Relaxed point defects in MgCd2ZnO4 (Imma)

Each is one defect in a periodic cell, named by the atoms that it adds and removes. Nearby atoms may have rearranged, and its site needn't be the most stable one. Unless it was free, the lattice is the bulk crystal's, which may come from another functional.

N in place of one O atom (Cd24Mg12NO47Zn12, charge +1, atomic moments summing to 1.7 μB), loosely relaxed in r2SCAN:
96
Lattice="6.3266 0 -8.9746 6.3266 0 8.9746 3.1633 -9.5182 4.4873" pbc="T T T"
O 7.784 -4.761 -4.593
Zn 6.324 -3.173 -4.49
Zn 6.301 -0.034 -4.476
O 4.884 -1.566 -4.389
O 7.785 -1.573 -4.385
Mg 7.909 -7.93 -2.251
O 6.333 -6.486 -2.319
O 6.328 -3.04 -2.315
O 6.315 -0.151 -2.306
O 9.505 -9.373 -2.157
O 9.505 -6.487 -2.157
Cd 4.745 -4.759 -2.245
Cd 7.904 -4.756 -2.249
O 9.489 -3.038 -2.175
Mg 4.744 -1.586 -2.237
Mg 7.905 -1.594 -2.235
O 3.162 -0.135 -2.181
O 9.489 -0.141 -2.182
O 8.06 -7.93 -0.104
N 10.9 -7.928 -0.089
O 1.703 -1.586 -0.107
O 4.619 -1.578 -0.102
O 8.034 -1.594 -0.102
O 10.95 -1.582 -0.107
Cd 6.318 -6.343 -0.004
Zn 9.463 -6.306 0.009
Zn 3.169 -3.158 -0.002
Cd 6.324 -3.174 -0.003
Zn 9.487 -3.16 -0.002
Zn 3.167 -0.001 -0.014
Cd 6.327 -0.003 0.003
Zn 9.493 -0.001 0.003
O 4.615 -4.756 0.095
O 8.045 -4.776 0.097
O 10.949 -4.768 0.101
Cd 4.744 -7.932 2.233
Cd 7.907 -7.932 2.25
O 3.162 -6.208 2.168
O 9.479 -6.193 2.181
Mg 4.743 -4.761 2.238
O 3.158 -3.314 2.164
O 9.492 -3.304 2.172
Cd 1.585 -1.593 2.232
Cd 4.75 -1.592 2.236
Cd 7.909 -1.586 2.242
Cd 11.068 -1.588 2.239
Cd 11.065 -7.931 2.273
O 6.324 -6.21 2.31
O 12.652 -6.204 2.305
Mg 7.907 -4.76 2.251
Mg 11.068 -4.751 2.252
O 6.328 -3.316 2.307
O 12.652 -3.306 2.312
O 4.868 -4.756 4.381
O 7.783 -4.764 4.386
O 11.199 -4.75 4.386
Zn 12.655 -6.351 4.49
Cd 3.165 -6.34 4.479
Zn 6.331 -6.346 4.478
Cd 9.491 -6.341 4.491
Cd 3.166 -3.179 4.482
Zn 6.333 -3.174 4.486
Cd 9.489 -3.172 4.485
Cd 3.179 -0.015 4.482
Zn 6.327 -0.001 4.483
Cd 9.483 -0.001 4.483
O 4.863 -7.931 4.575
O 7.781 -7.931 4.589
O 11.204 -7.933 4.575
O 14.123 -7.932 4.589
O 4.846 -1.571 4.582
O 7.781 -1.588 4.583
O 6.326 -9.378 6.665
O 12.661 -9.377 6.656
Mg 4.764 -7.93 6.666
Mg 7.916 -7.931 6.723
Mg 11.074 -7.932 6.732
O 6.327 -6.484 6.667
Cd 4.749 -4.751 6.72
Cd 7.915 -4.752 6.724
O 6.321 -3.03 6.65
Mg 4.746 -1.587 6.722
Mg 7.907 -1.585 6.725
O 6.327 -0.137 6.654
O 9.492 -9.377 6.797
O 9.493 -6.487 6.798
O 9.491 -3.029 6.795
O 8.016 -7.932 8.872
O 10.95 -7.934 8.865
Zn 9.492 -6.352 8.972
Cd 6.344 -6.327 8.969
Cd 6.33 -3.165 8.969
Cd 6.329 -0.003 8.966
O 8.011 -4.773 9.068
Cd 7.915 -7.932 11.223
Mg 7.909 -4.758 11.21

N in place of one O atom (Cd24Mg12NO47Zn12, atomic moments summing to 0.8 μB), loosely relaxed in r2SCAN:
96
Lattice="6.3266 0 -8.9746 6.3266 0 8.9746 3.1633 -9.5182 4.4873" pbc="T T T"
Mg 7.906 -4.759 -6.73
O 7.793 -4.742 -4.581
Zn 6.326 -3.163 -4.487
O 4.877 -1.568 -4.386
O 7.785 -1.563 -4.38
O 6.323 -6.483 -2.33
O 6.325 -3.04 -2.313
O 6.308 -0.159 -2.293
O 9.485 -9.381 -2.18
Mg 7.9 -7.932 -2.249
O 9.489 -6.484 -2.174
Cd 7.905 -4.76 -2.243
O 9.49 -3.045 -2.171
Mg 4.744 -1.584 -2.238
Mg 7.908 -1.59 -2.232
Mg 11.069 -1.589 -2.244
O 3.157 -0.139 -2.167
O 9.506 -0.159 -2.15
O 7.988 -7.928 -0.106
N 10.934 -7.931 -0.061
O 1.7 -1.595 -0.103
O 4.62 -1.589 -0.098
O 8.029 -1.605 -0.097
O 10.954 -1.602 -0.097
Zn 9.478 -9.498 0.008
Zn 9.471 -6.354 0.005
Cd 6.316 -6.342 -0.001
Zn 3.166 -3.161 0.001
Cd 6.323 -3.175 0
Zn 9.488 -3.17 0
Zn 3.164 0 -0.006
Cd 6.328 -0.003 0
Zn 9.491 -0.001 -0.005
O 4.612 -4.759 0.099
O 8.036 -4.772 0.101
O 10.945 -4.778 0.107
Cd 4.744 -7.933 2.238
Cd 7.908 -7.933 2.243
Cd 14.232 -7.932 2.246
O 3.166 -6.207 2.175
O 9.47 -6.187 2.19
Mg 4.741 -4.761 2.246
O 3.158 -3.313 2.166
O 9.49 -3.306 2.174
Cd 1.581 -1.585 2.24
Cd 4.746 -1.587 2.243
Cd 7.906 -1.587 2.241
Cd 11.07 -1.585 2.244
Cd 11.071 -7.931 2.256
O 6.32 -6.208 2.323
O 12.671 -6.186 2.342
Mg 7.906 -4.762 2.25
Mg 11.072 -4.757 2.256
O 6.324 -3.313 2.312
O 12.655 -3.302 2.316
O 7.785 -4.756 4.391
O 4.866 -4.75 4.386
O 11.194 -4.74 4.391
Zn 6.329 -6.352 4.486
Cd 3.162 -6.342 4.483
Cd 9.491 -6.342 4.487
Zn 12.655 -6.348 4.483
Cd 3.165 -3.168 4.488
Zn 6.331 -3.173 4.489
Cd 9.49 -3.171 4.488
Cd 9.483 -0.003 4.485
O 4.86 -7.933 4.58
O 7.786 -7.934 4.585
O 11.193 -7.933 4.57
O 14.12 -7.932 4.589
O 4.848 -1.569 4.586
O 7.779 -1.587 4.587
O 12.649 -9.381 6.644
O 6.332 -6.48 6.649
O 6.331 -9.384 6.651
Mg 4.748 -7.933 6.702
Mg 7.916 -7.932 6.723
Mg 11.073 -7.932 6.725
Cd 4.746 -4.761 6.728
Cd 7.91 -4.76 6.731
Cd 11.069 -4.76 6.727
O 6.32 -3.033 6.653
Mg 7.905 -1.587 6.733
O 6.328 -0.14 6.661
O 9.494 -9.382 6.789
O 9.495 -6.485 6.79
O 9.488 -3.033 6.799
O 8.066 -7.934 8.87
O 10.956 -7.936 8.866
Cd 6.337 -9.506 8.98
Zn 9.488 -9.516 8.971
Cd 6.334 -6.358 8.981
Zn 9.489 -6.357 8.973
Cd 6.328 -3.179 8.975
Cd 6.324 -0.003 8.969
O 8.013 -4.776 9.072

N in place of one O atom (Cd52Mg26NO103Zn26, charge -1), relaxed in r2SCAN:
208
Lattice="9.4899 -9.5182 4.4873 -6.3266 -12.6909 0 -3.1633 -3.1727 -13.4619" pbc="T T T"
O -6.311 -15.736 -11.332
O -6.31 -12.818 -11.328
O -0.007 -9.378 -11.288
O -0.006 -6.484 -11.295
Cd -4.752 -17.443 -11.218
O -3.157 -15.726 -11.157
Mg -7.909 -14.278 -11.21
Mg -4.743 -14.277 -11.224
O -3.156 -12.83 -11.157
Cd -4.748 -11.11 -11.214
Cd -1.583 -11.109 -11.221
Mg -4.745 -7.932 -11.222
Mg -1.585 -7.929 -11.218
O -3.163 -6.489 -11.157
Cd -1.584 -4.748 -11.21
O -3.168 -9.384 -11.147
O -1.712 -20.616 -9.08
O 1.7 -20.614 -9.075
O -4.574 -14.278 -9.083
O -1.687 -14.279 -9.081
O 1.703 -14.279 -9.083
O 4.62 -14.283 -9.088
O -4.619 -7.932 -9.08
O -1.703 -7.946 -9.08
O 1.697 -7.924 -9.081
Cd -0.003 -22.209 -8.983
Zn -3.167 -19.029 -8.979
Cd -0.005 -19.037 -8.97
Zn 3.156 -19.042 -8.968
Zn -3.175 -15.858 -8.974
Cd -0.003 -15.864 -8.978
Zn 3.162 -15.863 -8.981
Cd -6.365 -15.827 -8.968
N -8.041 -14.276 -9.031
Cd -6.364 -12.727 -8.968
Zn -3.175 -12.698 -8.976
Cd -0.004 -12.693 -8.979
Zn 3.159 -12.695 -8.976
Zn -3.162 -9.526 -8.978
Cd -0.006 -9.519 -8.975
Zn 3.158 -9.511 -8.976
Zn -3.158 -6.34 -8.979
Cd -0.002 -6.342 -8.974
O -4.645 -17.431 -8.874
O -1.712 -17.447 -8.875
O 1.701 -17.445 -8.875
O -4.645 -11.123 -8.874
O -1.714 -11.111 -8.875
O 1.689 -11.103 -8.879
O 4.606 -11.105 -8.889
O -1.705 -4.815 -8.865
O -3.163 -18.897 -6.808
O 3.162 -18.894 -6.806
O -3.159 -16.002 -6.799
O 3.167 -15.999 -6.808
Cd -7.91 -14.277 -6.757
O -3.163 -12.556 -6.799
O 3.15 -12.554 -6.819
O -3.168 -9.662 -6.807
O 3.149 -9.655 -6.818
O -3.169 -6.225 -6.792
O -0.018 -22.34 -6.704
Cd -1.578 -20.627 -6.726
Cd 1.581 -20.632 -6.718
O 0.002 -18.892 -6.667
Mg 1.583 -17.45 -6.73
Mg -4.748 -17.449 -6.729
Mg -1.581 -17.449 -6.733
O 0.002 -15.999 -6.663
Cd -4.767 -14.279 -6.743
Cd -1.587 -14.279 -6.736
Cd 1.58 -14.278 -6.737
Cd 4.749 -14.271 -6.729
O -0.005 -12.554 -6.663
O 6.307 -12.561 -6.705
Mg -4.75 -11.106 -6.73
Mg -1.589 -11.109 -6.734
Mg 1.577 -11.106 -6.733
Mg 4.739 -11.105 -6.738
O -0.007 -9.661 -6.662
Cd -4.745 -7.931 -6.728
Cd -1.584 -7.935 -6.733
Cd 1.58 -7.934 -6.731
Mg -1.584 -4.762 -6.725
O -6.301 -16.038 -6.615
O -6.302 -12.516 -6.617
O 0.002 -6.221 -6.648
O -1.452 -17.455 -4.592
O 1.469 -17.43 -4.593
O -4.854 -11.088 -4.576
O -1.467 -11.107 -4.592
O 1.45 -11.105 -4.594
O 4.804 -11.105 -4.604
O -1.457 -4.775 -4.577
O 1.477 -4.777 -4.577
Zn 0.058 -22.264 -4.476
Cd -3.152 -19.046 -4.488
Zn 0.009 -19.041 -4.49
Cd 3.168 -19.035 -4.486
Cd -3.162 -15.867 -4.491
Zn 0.009 -15.861 -4.488
Cd 3.175 -15.856 -4.49
Zn -6.323 -12.687 -4.505
Cd -3.166 -12.695 -4.491
Zn -0.001 -12.689 -4.495
Cd 3.167 -12.693 -4.492
Zn 6.38 -12.631 -4.469
Cd -3.164 -9.512 -4.486
Zn -0.002 -9.525 -4.489
Cd 3.167 -9.517 -4.489
Zn 0.001 -6.351 -4.483
Cd -3.165 -6.345 -4.484
Zn 0.002 -3.171 -4.5
O -1.447 -20.635 -4.389
O 1.462 -20.563 -4.377
O -4.856 -14.28 -4.386
O -1.456 -14.28 -4.388
O 1.464 -14.272 -4.389
O 4.878 -14.267 -4.388
O -1.461 -7.94 -4.382
O 1.463 -7.939 -4.384
O -0.004 -19.156 -2.306
O 0.002 -15.722 -2.319
Mg -4.744 -14.281 -2.25
O 6.299 -12.871 -2.267
O -6.327 -12.831 -2.329
O 0.001 -12.828 -2.322
Cd 4.767 -11.104 -2.255
O 0.001 -9.382 -2.317
O 6.299 -9.337 -2.267
O 0.001 -6.49 -2.315
O -0.002 -3.035 -2.325
Mg 1.579 -20.619 -2.239
O 3.165 -19.16 -2.161
Cd -1.583 -17.448 -2.246
Cd 1.58 -17.445 -2.246
O -3.161 -15.729 -2.176
O 3.163 -15.72 -2.176
Mg -1.58 -14.278 -2.247
Mg 1.583 -14.273 -2.245
Mg 4.748 -14.275 -2.243
O -3.161 -12.833 -2.175
O 3.16 -12.827 -2.17
Cd -4.743 -11.102 -2.245
Cd -1.583 -11.104 -2.247
Cd 1.587 -11.105 -2.248
O -3.163 -9.375 -2.164
O 3.161 -9.382 -2.167
Mg -1.581 -7.932 -2.241
Mg 1.584 -7.935 -2.243
Mg 4.749 -7.934 -2.242
O -3.164 -6.484 -2.17
O 3.166 -6.489 -2.173
Cd -1.58 -4.763 -2.244
Cd 1.582 -4.763 -2.245
O 1.705 -20.605 -0.089
O -4.626 -14.287 -0.109
O -1.7 -14.282 -0.112
O 1.699 -14.277 -0.104
O 4.611 -14.288 -0.09
O -1.699 -7.924 -0.106
O 1.7 -7.932 -0.102
O 4.613 -7.921 -0.088
Cd -0.004 -19.032 0.001
Zn 3.16 -19.03 0.005
Zn -3.165 -15.864 0
Cd -0.004 -15.861 -0.004
Zn 3.158 -15.859 0.003
Cd -6.328 -12.691 -0.015
Zn -3.163 -12.69 -0.003
Cd 0.001 -12.691 -0.005
Zn 3.169 -12.688 -0.007
Cd 6.327 -12.694 -0.003
Zn -3.16 -9.514 0.006
Cd 0.001 -9.519 -0.003
Zn 3.169 -9.522 -0.007
Cd 6.326 -9.516 -0.002
Cd -0.001 -6.347 -0.001
Zn 3.162 -6.35 0.005
Cd -0.001 -3.17 -0.004
O -1.708 -17.448 0.102
O 1.699 -17.439 0.106
O 4.62 -17.446 0.11
O -4.624 -11.104 0.086
O -1.691 -11.104 0.087
O 1.704 -11.105 0.098
O 4.621 -11.105 0.101
O 8.03 -11.103 0.083
O -1.706 -4.759 0.098
O 1.7 -4.764 0.098
Cd 1.579 -20.62 2.241
O 3.159 -18.89 2.175
Mg 1.575 -17.444 2.246
Mg 4.744 -17.446 2.249
O 3.157 -16 2.18
Cd 1.579 -14.273 2.241
Cd 4.742 -14.278 2.244
O 3.164 -12.553 2.169
Mg 1.582 -11.105 2.24
Mg 4.741 -11.105 2.238
Mg 7.909 -11.106 2.232
O 3.164 -9.656 2.169
Cd 4.743 -7.931 2.244
Mg 4.738 -4.755 2.241
O -0.007 -18.89 2.316
O -0.009 -15.996 2.315
O 6.326 -12.552 2.305
O 6.325 -9.66 2.307
